Relaxed crystal structures

(SF3)(BF4) (R3), relaxed in HSEsol:
{"group": "R3", "cell": {"a": 5.626, "c": 18.658}, "sites": [["S", "3a", 0, 0, 0], ["B", "3a", 0, 0, 0.2506], ["F", "3a", 0, 0, 0.1778], ["F", "9b", 0.7716, 1.01, 0.2774], ["F", "9b", 0.9276, 0.187, 0.0414]]}

SiSF8 (R3), relaxed in r2SCAN+rVV10:
{"group": "R3", "cell": {"a": 6.252, "c": 18.323}, "sites": [["S", "3a", 0, 0, 0], ["Si", "3a", 0, 0, 0.2608], ["F", "3a", 0, 0, 0.1716], ["F", "3a", 0, 0, 0.3507], ["F", "9b", 0.7905, 0.0838, 0.261], ["F", "9b", 0.9119, 0.154, 0.0415]]}

(SF3)(BF4) (P63mc), relaxed in r2SCAN+rVV10:
{"group": "P6_3mc", "cell": {"a": 5.954, "c": 9.036}, "sites": [["B", "2b", "1/3", "2/3", 0], ["S", "2b", "1/3", "2/3", 0.4308], ["F", "2b", "1/3", "2/3", 0.8483], ["F", "6c", 0.2053, 0.7947, 0.3441], ["F", "6c", 0.4611, 0.5389, 0.0566]]}

(SF3)(BF4) (Cmc21), relaxed in r2SCAN+rVV10:
{"group": "Cmc2_1", "cell": {"a": 6.015, "b": 10.031, "c": 8.795}, "sites": [["B", "4a", 0, 0.2399, 0], ["S", "4a", 0, 0.4164, 0.422], ["F", "4a", 0, 0.2377, 0.8441], ["F", "4a", 0, 0.2795, 0.3443], ["F", "4a", 0, 0.3732, 0.0531], ["F", "8b", 0.189, 0.4784, 0.328], ["F", "8b", 0.1897, 0.1757, 0.0595]]}
